Relaxed structures from a DFT study of these cases:
- tetrakis(dimethylamido)zirconium adsorbed on a full inhibitor layer of bis(dimethylamino)dimethylsilane (bound by SiMe2(NMe2)2 + H* → SiC4H12N* + C2H7N; 2.3 per nm²) on hydroxylated monoclinic ZrO2(-111), with 4.5 bridging OH per nm²
- the reaction O-[C4H12NSi]* + Zr(NMe2)4 → O-Zr(NMe2)3* + [C4H12NSi]NMe2* (Zr(NMe2)4 = tetrakis(dimethylamido)zirconium) at a full inhibitor layer of bis(dimethylamino)dimethylsilane (bound by SiMe2(NMe2)2 + H* → SiC4H12N* + C2H7N; 2.3 per nm²) on hydroxylated monoclinic ZrO2(-111), with 4.5 bridging OH per nm²
- the reaction O-H* + Zr(NMe2)4 → O-Zr(NMe2)3* + HNMe2 (Zr(NMe2)4 = tetrakis(dimethylamido)zirconium) at a full inhibitor layer of bis(dimethylamino)dimethylsilane (bound by SiMe2(NMe2)2 + H* → SiC4H12N* + C2H7N; 2.3 per nm²) on hydroxylated monoclinic ZrO2(-111), with 4.5 bridging OH per nm²
- the reaction Zr(NMe2)4 → Zr(NMe2)3* + NMe2* (Zr(NMe2)4 = tetrakis(dimethylamido)zirconium) at a full inhibitor layer of bis(dimethylamino)dimethylsilane (bound by SiMe2(NMe2)2 + H* → SiC4H12N* + C2H7N; 2.3 per nm²) on hydroxylated monoclinic ZrO2(-111), with 4.5 bridging OH per nm²
- tetrakis(dimethylamido)zirconium adsorbed on a full inhibitor layer of bis(dimethylamino)dimethylsilane (bound by SiMe2(NMe2)2 + H* → SiC4H12N* + C2H7N; 2.3 per nm²), less one molecule per cell, on hydroxylated monoclinic ZrO2(-111), with 4.5 bridging OH per nm²
- the reaction O-H* + Zr(NMe2)4 → O-Zr(NMe2)3* + HNMe2 (Zr(NMe2)4 = tetrakis(dimethylamido)zirconium) at a full inhibitor layer of bis(dimethylamino)dimethylsilane (bound by SiMe2(NMe2)2 + H* → SiC4H12N* + C2H7N; 2.3 per nm²), less one molecule per cell, on hydroxylated monoclinic ZrO2(-111), with 4.5 bridging OH per nm²
- the reaction O-[C4H12NSi]* + Zr(NMe2)4 → O-Zr(NMe2)3* + [C4H12NSi]NMe2* (Zr(NMe2)4 = tetrakis(dimethylamido)zirconium) at a full inhibitor layer of bis(dimethylamino)dimethylsilane (bound by SiMe2(NMe2)2 + H* → SiC4H12N* + C2H7N; 2.3 per nm²), less one molecule per cell, on hydroxylated monoclinic ZrO2(-111), with 4.5 bridging OH per nm²

They can include metastable forms and reference structures, such as a clean host or a free molecule. Learned potentials proposed many of the starting structures, and made any amorphous part.

A slab (C16H58N6O78Si2Zr37), relaxed in r2SCAN+rVV10 with the first 45 atoms held:
197
Lattice="11.9703 0 0 -4.9808 11.1149 0 0 0 30" pbc="T T F"
H 0.136 2.003 6.001
H 6.455 5.707 6.001
H 0.808 9.414 6
H 7.439 2.711 6.131
H 1.79 6.416 6.131
H -3.862 10.115 6.135
O -0.314 2.757 6.399
O 6.005 6.461 6.4
O 0.357 10.167 6.4
O 7.946 3.331 6.665
O 2.297 7.037 6.664
O -3.355 10.739 6.665
O 10.665 0.424 7.316
O 5.014 4.129 7.315
O -0.636 7.834 7.316
O 4.149 0.677 7.63
O 8.146 0.699 7.563
Zr 9.684 2.355 7.648
O -1.501 4.382 7.631
O 2.496 4.404 7.561
Zr 4.033 6.059 7.648
O -3.155 8.109 7.562
O 4.819 8.087 7.63
Zr -1.617 9.764 7.648
Zr 3.741 2.632 8.046
Zr -1.91 6.337 8.046
Zr 4.411 10.042 8.046
Zr 6.226 0.108 8.101
Zr 0.575 3.813 8.1
Zr 6.894 7.518 8.101
O 1.751 2.014 8.175
O 8.07 5.719 8.178
O 2.42 9.424 8.178
Zr 0.501 0.4 8.405
Zr 6.821 4.106 8.405
Zr 1.17 7.811 8.405
O 5.89 2.14 8.743
O 0.24 5.845 8.743
O 6.559 9.55 8.743
O -0.659 2.231 9.026
O 5.661 5.936 9.027
O 0.01 9.641 9.027
O 8.57 3.07 9.241
O 2.919 6.775 9.241
O -2.731 10.48 9.241
O 3.777 3.002 9.999
O -1.857 6.703 9.989
O 4.461 10.401 9.987
O 6.672 0.172 10.309
O 1.019 3.869 10.312
O 7.347 7.585 10.303
O 0.256 0.326 10.543
O 6.568 4.018 10.535
O 0.915 7.722 10.533
Zr 5.533 2.038 10.856
Zr -0.085 5.728 10.859
Zr 6.226 9.432 10.852
O 4.258 0.47 11.111
O -1.4 4.171 11.097
Zr 6.058 6.024 11.125
O 4.928 7.873 11.115
Zr 0.415 9.717 11.129
Zr -0.266 2.328 11.17
Zr 8.622 3.538 11.262
Zr 2.957 7.214 11.291
Zr -2.686 10.955 11.271
O 9.733 1.734 11.395
O 4.095 5.435 11.386
O -1.557 9.15 11.393
Zr 8.43 0.15 11.57
Zr 2.761 3.891 11.624
Zr -2.858 7.574 11.576
O 1.809 1.869 11.932
O 8.124 5.561 11.892
O 2.486 9.234 11.904
O 1.643 5.679 12.047
O 7.295 1.98 12.067
O -3.997 9.396 12.055
O 4.566 3.026 12.449
O 5.25 10.408 12.424
O -1.051 6.692 12.454
O -0.219 2.74 13.195
O 6.09 6.387 13.156
O 0.452 10.073 13.151
O 8.893 3.621 13.484
O 3.254 7.271 13.538
O -2.389 11.029 13.479
O -3.175 7.458 13.668
O 3.111 11.107 13.664
O 2.469 3.779 13.777
Zr 7.831 5.453 14.039
Zr 1.509 1.753 14.076
Zr 2.205 9.132 14.064
Zr 7.69 1.993 14.307
O 5.68 1.458 14.377
Zr 4.556 3.286 14.416
Zr -1.069 7.004 14.42
O 6.369 8.865 14.423
Zr -3.598 9.42 14.368
Zr 5.228 10.686 14.384
O 0.27 0.156 14.529
O 0.955 7.568 14.548
O 6.593 3.853 14.557
O 0.068 5.164 14.648
Zr -0.571 10.966 14.619
Zr -1.319 3.576 14.743
Zr 2.066 5.722 14.683
Zr 5.082 7.255 14.651
O 9.786 1.589 14.766
O -1.489 9.061 14.949
O 4.2 5.317 15.011
O -2.348 5.464 15.073
O 3.308 1.715 15.187
O 3.982 9.119 15.165
O 0.417 2.664 15.731
O 6.81 6.478 15.702
O 1.127 10.171 15.714
H 7.346 7.229 16.046
H 1.658 10.908 16.08
O 7.573 1.446 16.304
H 0.901 3.296 16.277
O -3.74 8.862 16.333
H 7.529 4.167 16.745
O 2.052 5.652 16.701
H 0.32 7.503 16.688
H -2.873 8.798 16.745
H 11.011 0.735 16.801
H -1.416 7.014 16.904
N 9.453 3.306 17.03
H 4.758 10.603 17.04
H 5.809 8.862 17.111
H 8.801 5.312 17.178
H 4.814 5.244 17.299
C 10.14 0.444 17.394
Si 8.758 1.689 17.376
C 8.422 4.307 17.354
C -0.487 7.379 17.41
H 2.489 2.656 17.525
H -0.884 4.519 17.617
H 3.316 8.75 17.567
H -0.644 2.775 17.844
H 4.217 3.645 17.771
H -0.746 8.39 17.77
C -1.368 3.579 17.905
H 1.176 1.64 18.107
C 4.81 4.505 18.097
H 6.874 7.868 18.065
C 5.98 8.476 18.117
H 5.832 4.149 18.268
H 10.487 0.25 18.411
C 1.957 2.347 18.427
H 8.147 4.219 18.409
N -0.111 6.5 18.478
N 4.845 7.698 18.578
C 3.608 8.461 18.582
Zr 1.728 5.478 18.706
H 6.196 9.341 18.761
H 10.287 3.7 18.948
H 7.396 6.014 18.892
H 2.665 1.771 19.046
H -2.104 6.073 19.029
H 2.794 7.877 19.024
C 8 1.679 19.088
H 7.074 2.256 19.135
N 1.397 3.473 19.151
H 3.683 9.376 19.193
H 7.749 0.646 19.346
N 4.23 5.072 19.336
C -1.176 6.479 19.458
Si 5.14 6.54 19.814
H -1.419 7.49 19.822
H 8.68 2.049 19.86
C 6.961 6.159 19.877
H -0.095 2.23 19.983
H 0.884 8.223 20.089
H 3.669 3.216 20.198
C 0.646 2.984 20.289
H -0.907 5.866 20.321
C 4.339 4.05 20.402
H 7.492 6.989 20.351
H 5.364 3.661 20.463
H 7.163 5.264 20.473
N 1.595 6.332 20.681
H 0.115 3.791 20.794
H 1.303 2.497 21.028
C 1.131 7.667 20.995
H 4.074 4.476 21.366
C 4.688 7.165 21.504
H 3.66 7.506 21.577
H 0.231 7.642 21.629
H 1.877 8.255 21.557
H 5.344 8.021 21.695
H 2.063 4.577 21.756
C 1.734 5.6 21.923
H 4.871 6.442 22.301
H 0.767 5.547 22.456
H 2.44 6.07 22.626
